Relaxed structures: P4/mbm Hf3Si2(100) on P42/mnm MgF2(110)

4 cells of Hf3Si2(100) on 5 of MgF2(110), with [001] along [1-11]; the film is strained by +0.9% and −4.5% in the plane and +1.2% along its normal. The learned potential PET-MAD placed the film on the substrate, for up to three pairs of terminations. DFT then relaxed up to 6 Å on each side of the interface, with the rest of the substrate held and the rest of the film rigid, and the same atoms of each slab alone.

The strained slab of P4/mbm Hf3Si2(100) alone (48 Hf and 32 Si atoms), relaxed in r2SCAN+rVV10:
80
Lattice="3.0267 6.4861 0 -12.1067 6.4861 0 0 0 26.88" pbc="T T F"
Si -5.648 3.645 6.842
Si -11.701 6.888 6.842
Si -4.134 6.888 6.842
Si -10.188 10.131 6.842
Hf -0.484 2.855 7.304
Hf -6.537 6.098 7.304
Hf 1.029 6.098 7.304
Hf -5.024 9.341 7.304
Hf -3.637 4.6 8.22
Hf -9.69 7.843 8.22
Hf -2.124 7.843 8.22
Hf -8.177 11.086 8.22
Si -2.558 1.941 8.616
Si -8.611 5.184 8.616
Si -1.044 5.184 8.616
Si -7.098 8.427 8.616
Hf -0.283 0.756 9.531
Hf -6.336 3.999 9.531
Hf 1.23 3.999 9.531
Hf -4.823 7.242 9.531
Si -4.045 2.78 10.343
Si -10.098 6.023 10.343
Si -2.532 6.023 10.343
Si -8.585 9.266 10.343
Hf -1.494 3.431 10.711
Hf -7.548 6.674 10.711
Hf 0.019 6.674 10.711
Hf -6.035 9.917 10.711
Hf -4.497 5.045 11.798
Hf -10.551 8.288 11.798
Hf -2.984 8.288 11.798
Hf -9.037 11.531 11.798
Si -1.021 1.156 12.166
Si -7.074 4.399 12.166
Si 0.492 4.399 12.166
Si -5.561 7.642 12.166
Hf -3.303 2.371 13.035
Hf -9.356 5.614 13.035
Hf -1.79 5.614 13.035
Hf -7.843 8.857 13.035
Si -5.586 3.591 13.904
Si -11.639 6.834 13.904
Si -4.073 6.834 13.904
Si -10.126 10.077 13.904
Hf -0.584 2.937 14.251
Hf -6.638 6.18 14.251
Hf 0.929 6.18 14.251
Hf -5.124 9.423 14.251
Hf -3.611 4.561 15.338
Hf -9.665 7.804 15.338
Hf -2.098 7.804 15.338
Hf -8.151 11.047 15.338
Si -2.561 1.97 15.683
Si -8.615 5.213 15.683
Si -1.048 5.213 15.683
Si -7.101 8.456 15.683
Hf -0.278 0.749 16.554
Hf -6.332 3.992 16.554
Hf 1.235 3.992 16.554
Hf -4.818 7.235 16.554
Si -4.055 2.787 17.419
Si -10.108 6.03 17.419
Si -2.542 6.03 17.419
Si -8.595 9.273 17.419
Hf -1.489 3.448 17.765
Hf -7.542 6.691 17.765
Hf 0.024 6.691 17.765
Hf -6.029 9.934 17.765
Hf -4.508 5.04 18.843
Hf -10.561 8.283 18.843
Hf -2.995 8.283 18.843
Hf -9.048 11.526 18.843
Si -0.996 1.127 19.238
Si -7.049 4.37 19.238
Si 0.517 4.37 19.238
Si -5.536 7.613 19.238
Hf -3.254 2.402 19.977
Hf -9.307 5.645 19.977
Hf -1.741 5.645 19.977
Hf -7.794 8.888 19.977
